Relaxed surfaces of HfTa3O6 (R-3)

Miller indices refer to the conventional cell with roughly a = 8.0 Å, c = 14.5 Å. A slab's termination, or an adsorbate's site, needn't be the most stable one. Unless it was free, the lattice is the bulk crystal's, which may come from another functional.

A (10-11) slab (4 Hf, 24 O and 12 Ta atoms), relaxed in r2SCAN:
40
Lattice="6.75 0 0 -1.8465 6.4925 0 0 0 26.5715" pbc="T T F"
O 4.118 2.305 7.534
O 0.083 0.952 7.92
Ta 4.797 0.651 8.301
O 1.076 6.355 8.521
Hf -0.811 5.767 8.591
O 3.866 5.235 8.914
O -0.597 3.804 8.971
Ta 4.199 3.059 9.337
Ta -0.024 2.02 9.761
O 2.187 2.592 9.903
O 0.884 0.106 10.399
Ta 3.091 0.758 10.473
Ta 3.72 6.148 10.847
O 1.805 5.437 11.218
O 4.089 3.98 11.367
O 0.16 2.855 11.684
Ta 5.014 2.16 11.913
Hf 2.031 3.552 11.86
O 2.995 1.668 12.375
O 5.762 0.361 12.734
O 2.199 3.822 13.838
O 4.965 2.516 14.197
Hf 5.93 0.631 14.712
Ta 2.947 2.023 14.658
O 1.051 1.329 14.888
O 3.872 0.203 15.205
O 4.31 5.239 15.354
Ta 2.394 4.528 15.724
Ta 4.869 3.426 16.098
O 0.327 4.077 16.173
O 5.773 1.591 16.669
Ta 1.234 2.164 16.81
Ta 3.761 1.125 17.235
O 1.808 0.379 17.601
O 2.248 5.442 17.657
Hf 0.175 4.909 17.98
O 5.038 4.321 18.05
Ta 3.164 3.533 18.27
O 1.128 3.232 18.651
O 3.843 1.878 19.038

A (21-34) slab (10 Hf, 60 O and 30 Ta atoms), relaxed in r2SCAN:
100
Lattice="6.75 0 0 3.057 19.1626 0 0 0 24.0504" pbc="T T F"
O 6.056 15.405 7.134
O 1.908 0.089 7.41
O 5.931 1.572 7.482
O 3.767 10.498 7.582
Hf 5.888 17.459 7.584
O 1.983 8.111 7.745
O 7.621 11.914 7.665
Ta 4.202 14.497 7.714
O 7.788 18.07 7.704
Ta 9.663 18.936 7.716
O 7.506 5.6 7.777
O 5.998 9.129 7.794
O 3.853 16.831 7.76
O 5.002 6.798 7.901
Ta 5.621 11.359 7.981
Ta 6.839 13.746 7.97
Ta 7 7.422 8.093
Hf 3.936 8.491 8.134
Ta 2.945 12.219 8.143
O 8.908 14.241 8.234
O 1.248 2.639 9.321
Ta 6.037 1.803 9.426
Ta 1.817 0.668 9.499
Hf 1.073 4.63 9.486
O 5.77 17.78 9.55
O 4.031 1.177 9.843
O 5.761 4.245 9.827
Ta 3.693 17.247 9.832
Ta 7.971 18.436 9.824
O 2.905 5.383 9.931
O 6.899 6.972 9.926
Ta 4.994 13.115 9.888
O 4.055 15.031 9.852
O 4.01 8.198 10.048
O 5.827 11.143 9.999
O 6.89 13.922 9.977
Ta 4.804 6.169 10.07
O 8.511 16.498 10.106
O 2.958 12.516 10.177
Hf 8.79 14.547 10.318
Ta 0.12 0.168 11.598
O 2.025 0.868 11.577
O 5.937 2.058 11.643
O 0.895 4.924 11.628
O 3.913 17.353 11.818
Ta 5.602 4.287 11.948
O 7.919 18.715 11.917
O 3.658 3.447 12.011
Ta 3.072 5.402 12.02
Ta 6.735 6.851 12.03
O 6.149 8.807 12.04
Hf 5.927 10.769 11.986
Hf 3.88 1.485 12.065
Ta 4.205 7.966 12.102
O 4.945 12.701 12.133
O 8.951 14.063 12.233
O 2.162 7.329 12.423
O 3.87 10.196 12.408
O 7.782 11.385 12.473
Ta 2.937 12.086 12.453
Hf 4.074 16.87 13.733
O 4.353 14.918 13.944
O 3.156 18.9 13.874
O 5.797 4.056 14.003
Ta 5.003 6.085 13.98
O 3.98 1.11 14.051
O 2.908 5.281 14.124
O 6.902 6.871 14.119
O 5.974 17.494 14.074
O 4.046 8.009 14.224
O 5.776 11.076 14.207
Ta 4.893 12.98 14.226
Ta 2.422 14.169 14.219
O 8.809 16.385 14.198
Ta 7.87 18.301 14.162
O 7.094 13.636 14.5
Hf 1.984 7.623 14.565
Ta 3.77 10.451 14.625
Ta 7.99 11.585 14.551
O 1.809 9.614 14.729
O 3.956 17.175 15.816
Ta 0.112 0.035 15.907
Hf 5.871 3.763 15.916
Ta 2.807 4.831 15.957
Ta 4.186 0.894 16.069
O 4.805 5.455 16.15
Ta 6.025 17.67 16.081
O 3.809 3.125 16.256
O 1.074 4.143 16.305
O 2.301 6.654 16.274
Ta 3.201 12.48 16.334
O 5.076 13.346 16.347
O 9.011 14.585 16.29
Ta 8.662 16.919 16.337
O 2.186 0.34 16.385
O 6.04 1.756 16.469
Hf 6.976 13.957 16.467
O 3.876 10.681 16.568
O 7.899 12.164 16.64
O 6.808 16.011 16.917

A (21-31) slab (8 Hf, 48 O and 24 Ta atoms), relaxed in r2SCAN:
80
Lattice="6.75 0 0 -1.2105 15.7157 0 0 0 28.0866" pbc="T T F"
O 2.961 3.294 7.553
O 0.987 5.4 7.875
Ta 1.152 3.487 8.297
O 0.882 1.378 8.768
O 5.818 3.331 9.056
O 3.771 5.876 9.157
Ta 3.639 3.728 9.294
Hf 5.792 1.23 9.569
Ta 1.735 5.739 9.615
O 3.835 1.68 9.799
O -0.115 13.028 10.16
O 4.615 15.105 10.339
O -0.124 6.049 10.427
Ta 1.955 1.943 10.521
Ta 0.025 3.971 10.842
Hf 4.717 6.304 10.89
Ta 4.86 13.173 10.94
O -0.116 1.861 11.272
O 4.599 4.39 11.351
O 4.595 11.136 11.419
O 2.649 6.372 11.543
O 0.695 15.597 11.606
O 2.777 13.077 11.658
Ta 2.525 4.262 11.913
Ta 0.592 13.503 11.922
Hf 2.725 11.007 12.236
Ta 5.431 15.51 12.278
O 0.776 11.441 12.446
O 2.702 2.328 12.473
O 0.621 4.393 12.742
O 4.902 7.18 12.716
O 4.75 0.054 13.002
O 2.808 9.154 12.95
Ta 5.647 11.722 13.165
Hf 2.865 0.589 13.435
Ta 3.695 13.763 13.478
Ta 2.976 7.225 13.577
O 1.511 14.18 13.844
O 3.576 11.64 13.919
O 2.899 5.145 14.015
O 0.794 0.418 14.071
O 0.972 7.098 14.243
O 5.656 9.638 14.168
Ta -0.493 14.054 14.509
Ta 5.537 7.515 14.608
Hf 0.828 4.974 14.652
Ta 3.585 9.557 14.922
O 5.693 5.509 15.085
O -0.326 12.125 15.136
O 3.072 1.17 15.345
O 4.331 14.099 15.371
O 0.991 3.235 15.613
O 1.706 9.838 15.641
Ta 3.801 5.769 15.809
Hf -0.242 10.272 15.85
Ta 1.168 1.301 16.174
Ta 1.891 7.775 16.165
O -0.294 8.202 16.428
O 1.788 5.682 16.48
O -0.167 14.907 16.543
O 5.844 1.173 16.736
O 4.637 10.143 16.668
O 3.809 3.702 16.814
Ta 4.373 8.105 17.146
Ta 3.668 1.591 17.244
Hf 4.516 14.975 17.197
Ta 1.738 3.62 17.565
O 4.617 6.173 17.748
O 2.607 15.23 17.66
O 2.598 8.251 17.927
O -0.142 3.883 18.288
Hf 4.651 4.333 18.517
Ta 0.748 15.54 18.472
Ta 0.054 1.835 18.792
O 5.461 15.403 18.93
O 4.625 2.232 19.031
O 2.811 4.185 19.319
Ta 2.541 2.076 19.789
O 2.706 0.163 20.211
O 0.732 2.269 20.534

A (3-1-21) slab (8 Hf, 48 O and 24 Ta atoms), relaxed in r2SCAN:
80
Lattice="6.75 0 0 1.2105 15.7157 0 0 0 28.4853" pbc="T T F"
O 7.116 13.374 7.589
O 2.333 15.36 8.38
O 3.146 12.319 8.462
Ta 1.11 12.197 8.92
Ta 7.276 14.808 8.915
O 5.996 11.526 9.459
O 5.188 14.564 9.645
Hf 4.089 11.055 9.736
Ta 3.008 14.094 9.66
O 2.263 7.462 10.206
O 2.026 10.684 10.268
O 5.787 0.692 10.393
O 4.307 9.404 10.895
Ta 6.145 13.103 10.862
O 4.994 6.398 11.091
O 3.971 12.489 11.095
O 3.197 15.62 11.134
Hf 3.948 0.373 11.158
Ta 2.359 8.891 11.544
Ta 2.955 6.275 11.572
Ta 1.319 15.02 11.618
Ta 1.899 12.318 11.653
O 1.093 5.627 12.114
Ta 4.893 8.124 12.343
O 7.104 8.682 12.262
O 6.735 11.796 12.294
O 6 14.7 12.31
Hf 5.947 5.148 12.372
O 4.019 1.629 12.719
O 3.872 4.776 12.888
O 2.26 10.54 13.029
O 2.069 13.715 13.115
O 6.127 3.479 13.495
Ta 1.257 7.247 13.532
O 6.784 0.555 13.59
O 5.8 6.617 13.706
Hf 6.957 10.364 13.67
O 5.085 9.642 13.776
Ta 4.78 0.284 14.236
Ta 4.225 3 14.182
Ta 3.181 9.113 14.249
Ta 3.735 6.398 14.303
O 4.086 15.471 14.709
O 2.161 2.78 14.779
Hf 2.214 14.749 14.816
O 1.176 8.843 14.895
Ta 6.704 2.15 14.953
O 1.834 5.919 14.99
O 7.102 11.398 15.371
O 6.911 14.573 15.456
O 4.089 4.622 15.597
O 3.941 7.769 15.767
Ta 3.068 1.274 16.142
Hf 2.014 4.25 16.113
O 0.856 0.716 16.223
O 3.171 10.413 16.175
O 2.436 13.317 16.191
O 6.868 3.77 16.371
Ta 7.272 12.795 16.832
Ta 5.602 0.506 16.942
Ta 5.006 3.123 16.913
Ta 1.102 10.094 16.867
Hf 4.013 9.024 17.327
O 2.967 3 17.394
O 5.974 9.493 17.351
O 5.2 12.624 17.39
Ta 3.026 12.01 17.623
O 4.864 15.709 17.59
O 2.174 8.706 18.092
O 7.145 14.429 18.217
O 5.698 1.935 18.279
Hf 5.082 14.058 18.749
O 3.983 10.549 18.84
Ta 6.163 11.019 18.825
O 3.175 13.587 19.026
Ta 1.895 10.305 19.57
Ta 1.311 12.916 19.565
O 6.026 12.794 20.024
O 6.838 9.753 20.105
O 2.055 11.739 20.897
